Relaxed structures: Fm-3m Al(111) on C2/m TaAs2(100)

19 cells of Al(111) on 5 of TaAs2(100), with [31-4] along [02-1]; the film is strained by +2.5% and −0.7% in the plane and −0.5% along its normal. The learned potential PET-MAD placed the film on the substrate, for up to three pairs of terminations. DFT then relaxed up to 6 Å on each side of the interface, with the rest of the substrate held and the rest of the film rigid, and the same atoms of each slab alone.

The interface (Al114As60Ta30), relaxed in r2SCAN+rVV10:
204
Lattice="-6.8122 7.7801 0 -10.2184 -7.7801 0 0 0 38.4" pbc="T T F"
As -13.62 -1.915 7.216
As -10.214 -1.915 7.216
As -6.808 -1.915 7.216
As -3.402 -1.915 7.216
As -6.808 5.865 7.216
As -11.917 -5.201 7.501
As -8.511 -5.201 7.501
As -11.917 2.579 7.501
As -8.511 2.579 7.501
As -5.105 2.579 7.501
Ta -15.324 -0.085 7.805
Ta -11.918 -0.085 7.805
Ta -8.512 -0.085 7.805
Ta -5.106 -0.085 7.805
Ta -1.7 -0.085 7.805
Ta -10.216 -3.941 9.127
Ta -6.81 -3.941 9.127
Ta -10.216 3.839 9.127
Ta -6.81 3.839 9.127
Ta -3.404 3.839 9.127
As -10.215 -6.595 9.332
As -13.621 1.185 9.332
As -10.215 1.185 9.332
As -6.809 1.185 9.332
As -3.403 1.185 9.332
As -15.324 -1.883 9.722
As -11.918 -1.883 9.722
As -8.512 -1.883 9.722
As -5.106 -1.883 9.722
As -8.512 5.897 9.722
As -11.919 -4.419 11.197
As -8.512 -4.419 11.197
As -11.919 3.361 11.197
As -8.512 3.361 11.197
As -5.106 3.361 11.197
As -10.215 -7.475 11.636
As -13.621 0.305 11.636
As -10.215 0.305 11.636
As -6.809 0.305 11.636
As -3.403 0.305 11.636
Ta -13.622 -2.361 11.746
Ta -10.216 -2.361 11.746
Ta -6.81 -2.361 11.746
Ta -3.404 -2.361 11.746
Ta -6.81 5.419 11.746
Ta -8.511 -6.252 13.245
Ta -11.921 1.525 13.246
Ta -8.518 1.521 13.248
Ta -5.102 1.527 13.239
Ta -1.695 1.535 13.234
As -15.326 -1.152 13.396
As -11.921 -1.152 13.408
As -8.509 -1.156 13.416
As -5.112 -1.153 13.409
As -1.699 -1.145 13.382
As -10.201 -4.184 13.742
As -6.814 -4.193 13.75
As -10.225 3.587 13.741
As -6.813 3.582 13.734
As -3.392 3.591 13.738
As -10.214 -6.73 15.3
As -13.639 1.034 15.311
As -6.811 1.049 15.322
As -10.231 1.065 15.323
As -3.383 1.055 15.284
As -11.886 -1.983 15.736
As -5.095 -2 15.734
As -8.505 5.763 15.652
As -5.137 5.756 15.694
Ta -8.514 -4.662 15.803
Ta -11.883 -4.648 15.78
As -8.493 -1.989 15.75
Ta -11.938 3.109 15.791
Ta -8.516 3.118 15.782
Ta -5.109 3.102 15.769
Ta -13.67 -0.863 17.341
Ta -3.314 -0.818 17.277
Ta -10.167 -0.746 17.343
Ta -6.858 6.949 17.29
As -13.612 -3.601 17.42
Ta -6.796 -0.776 17.382
As -10.227 4.234 17.472
As -6.8 4.176 17.545
As -6.804 -3.586 17.565
As -10.192 -3.515 17.619
As -15.358 1.151 17.633
As -12.039 1.182 17.732
As -5.022 1.198 17.665
As -1.679 1.25 17.686
As -8.496 1.268 17.719
Al -8.175 5.405 19.387
Al -15.652 -1.387 19.616
Al -6.039 -2.193 19.732
Al -11.078 -1.786 19.712
Al -8.471 -0.788 19.694
Al -3.435 1.812 19.684
Al -11.143 -4.708 19.789
Al -8.598 -3.504 19.801
Al -13.482 -3.053 19.805
Al -10.574 1.009 19.762
Al -13.034 2.769 19.766
Al -5.734 3.531 19.801
Al -13.265 -0.088 19.935
Al -0.921 0.22 19.857
Al -6.085 0.62 19.868
Al -8.247 2.479 19.901
Al -10.558 3.935 19.912
Al -8.737 -6.206 20.033
Al -3.629 -0.965 19.983
Al -9.343 -1.986 22.042
Al -6.485 5.038 21.955
Al -9.526 -4.772 22.139
Al -6.971 -3.57 22.067
Al -11.833 -3.173 22.081
Al -4.479 -2.339 22.135
Al -14.172 -1.554 22.116
Al -1.923 -1.133 22.069
Al -6.824 -0.745 22.142
Al -11.624 -0.318 22.063
Al -16.427 0.104 22.123
Al -4.33 0.526 22.096
Al -9.095 0.885 22.052
Al -13.927 1.369 22.145
Al -1.807 1.74 22.076
Al -6.637 2.176 22.092
Al -11.435 2.542 22.1
Al -4.123 3.351 22.085
Al -8.956 3.82 22.146
Al -10.393 -6.184 24.387
Al -7.883 -4.955 24.387
Al -12.723 -4.546 24.387
Al -5.373 -3.727 24.387
Al -10.214 -3.318 24.387
Al -7.704 -2.089 24.387
Al -12.544 -1.68 24.387
Al -5.194 -0.861 24.387
Al -10.034 -0.451 24.387
Al -14.875 -0.042 24.387
Al -2.684 0.368 24.387
Al -7.525 0.777 24.387
Al -12.365 1.187 24.387
Al -5.015 2.006 24.387
Al -9.855 2.415 24.387
Al -7.345 3.644 24.387
Al -4.836 4.872 24.387
Al -9.676 5.282 24.387
Al -7.166 6.51 24.387
Al -8.78 -6.321 26.672
Al -11.11 -4.683 26.672
Al -8.6 -3.454 26.672
Al -13.441 -3.045 26.672
Al -6.09 -2.226 26.672
Al -10.931 -1.816 26.672
Al -15.771 -1.407 26.672
Al -3.581 -0.997 26.672
Al -8.421 -0.588 26.672
Al -13.261 -0.178 26.672
Al -1.071 0.231 26.672
Al -5.911 0.641 26.672
Al -10.752 1.05 26.672
Al -3.401 1.869 26.672
Al -8.242 2.279 26.672
Al -13.082 2.688 26.672
Al -5.732 3.507 26.672
Al -10.572 3.917 26.672
Al -8.062 5.145 26.672
Al -9.477 -4.838 28.953
Al -6.968 -3.61 28.953
Al -11.808 -3.201 28.953
Al -4.458 -2.382 28.953
Al -9.298 -1.972 28.953
Al -14.138 -1.563 28.953
Al -1.948 -1.153 28.953
Al -6.788 -0.744 28.953
Al -11.629 -0.334 28.953
Al -16.469 0.075 28.953
Al -4.279 0.485 28.953
Al -9.119 0.894 28.953
Al -13.959 1.304 28.953
Al -1.769 1.713 28.953
Al -6.609 2.123 28.953
Al -11.449 2.532 28.953
Al -4.099 3.351 28.953
Al -8.94 3.761 28.953
Al -6.43 4.989 28.953
Al -10.365 -6.218 31.26
Al -7.855 -4.99 31.26
Al -12.695 -4.58 31.26
Al -5.346 -3.761 31.26
Al -10.186 -3.352 31.26
Al -7.676 -2.123 31.26
Al -12.516 -1.714 31.26
Al -5.166 -0.895 31.26
Al -10.007 -0.485 31.26
Al -14.847 -0.076 31.26
Al -2.656 0.334 31.26
Al -7.497 0.743 31.26
Al -12.337 1.153 31.26
Al -4.987 1.971 31.26
Al -9.827 2.381 31.26
Al -7.317 3.609 31.26
Al -4.808 4.838 31.26
Al -9.648 5.247 31.26
Al -7.138 6.476 31.26

The strained slab of Fm-3m Al(111) alone (Al114), relaxed in r2SCAN+rVV10:
114
Lattice="-6.8122 7.7801 0 -10.2184 -7.7801 0 0 0 25.6" pbc="T T F"
Al -8.772 -6.285 7.071
Al -11.102 -4.649 7.072
Al -8.592 -3.418 7.071
Al -13.431 -3.011 7.071
Al -6.082 -2.189 7.072
Al -10.923 -1.78 7.072
Al -15.763 -1.371 7.072
Al -3.573 -0.961 7.072
Al -8.411 -0.552 7.072
Al -13.254 -0.142 7.071
Al -1.063 0.265 7.072
Al -5.903 0.677 7.071
Al -10.743 1.086 7.072
Al -3.392 1.905 7.071
Al -8.234 2.312 7.071
Al -13.075 2.725 7.072
Al -5.723 3.545 7.071
Al -10.564 3.951 7.071
Al -8.056 5.18 7.073
Al -9.477 -4.8 9.377
Al -6.965 -3.571 9.377
Al -11.806 -3.162 9.377
Al -4.456 -2.342 9.377
Al -9.296 -1.933 9.376
Al -14.137 -1.524 9.379
Al -1.947 -1.115 9.377
Al -6.786 -0.706 9.377
Al -11.627 -0.296 9.377
Al -16.468 0.113 9.378
Al -4.277 0.524 9.378
Al -9.117 0.932 9.378
Al -13.958 1.343 9.377
Al -1.767 1.752 9.378
Al -6.606 2.163 9.377
Al -11.447 2.571 9.377
Al -4.098 3.391 9.377
Al -8.938 3.8 9.377
Al -6.428 5.027 9.376
Al -10.359 -6.18 11.657
Al -7.849 -4.952 11.657
Al -12.689 -4.542 11.657
Al -5.339 -3.723 11.657
Al -10.18 -3.314 11.657
Al -7.67 -2.085 11.657
Al -12.51 -1.676 11.657
Al -5.16 -0.857 11.657
Al -10 -0.447 11.657
Al -14.841 -0.038 11.657
Al -2.65 0.372 11.657
Al -7.491 0.781 11.657
Al -12.331 1.191 11.657
Al -4.981 2.009 11.657
Al -9.821 2.419 11.657
Al -7.311 3.647 11.657
Al -4.802 4.876 11.657
Al -9.642 5.285 11.657
Al -7.132 6.514 11.657
Al -8.745 -6.317 13.942
Al -11.076 -4.679 13.942
Al -8.566 -3.45 13.942
Al -13.406 -3.041 13.942
Al -6.056 -2.222 13.942
Al -10.897 -1.812 13.942
Al -15.737 -1.403 13.942
Al -3.547 -0.993 13.942
Al -8.387 -0.584 13.942
Al -13.227 -0.174 13.942
Al -1.037 0.235 13.942
Al -5.877 0.644 13.942
Al -10.717 1.054 13.942
Al -3.367 1.873 13.942
Al -8.208 2.282 13.942
Al -13.048 2.692 13.942
Al -5.698 3.511 13.942
Al -10.538 3.92 13.942
Al -8.028 5.149 13.942
Al -9.443 -4.835 16.223
Al -6.934 -3.606 16.223
Al -11.774 -3.197 16.223
Al -4.424 -2.378 16.223
Al -9.264 -1.968 16.223
Al -14.104 -1.559 16.223
Al -1.914 -1.149 16.223
Al -6.754 -0.74 16.223
Al -11.595 -0.33 16.223
Al -16.435 0.079 16.223
Al -4.244 0.489 16.223
Al -9.085 0.898 16.223
Al -13.925 1.308 16.223
Al -1.735 1.717 16.223
Al -6.575 2.126 16.223
Al -11.415 2.536 16.223
Al -4.065 3.355 16.223
Al -8.905 3.764 16.223
Al -6.396 4.993 16.223
Al -10.331 -6.214 18.529
Al -7.821 -4.986 18.529
Al -12.661 -4.576 18.529
Al -5.311 -3.757 18.529
Al -10.152 -3.348 18.529
Al -7.642 -2.12 18.529
Al -12.482 -1.71 18.529
Al -5.132 -0.891 18.529
Al -9.972 -0.482 18.529
Al -14.813 -0.072 18.529
Al -2.622 0.337 18.529
Al -7.463 0.747 18.529
Al -12.303 1.156 18.529
Al -4.953 1.975 18.529
Al -9.793 2.385 18.529
Al -7.283 3.613 18.529
Al -4.774 4.842 18.529
Al -9.614 5.251 18.529
Al -7.104 6.48 18.529
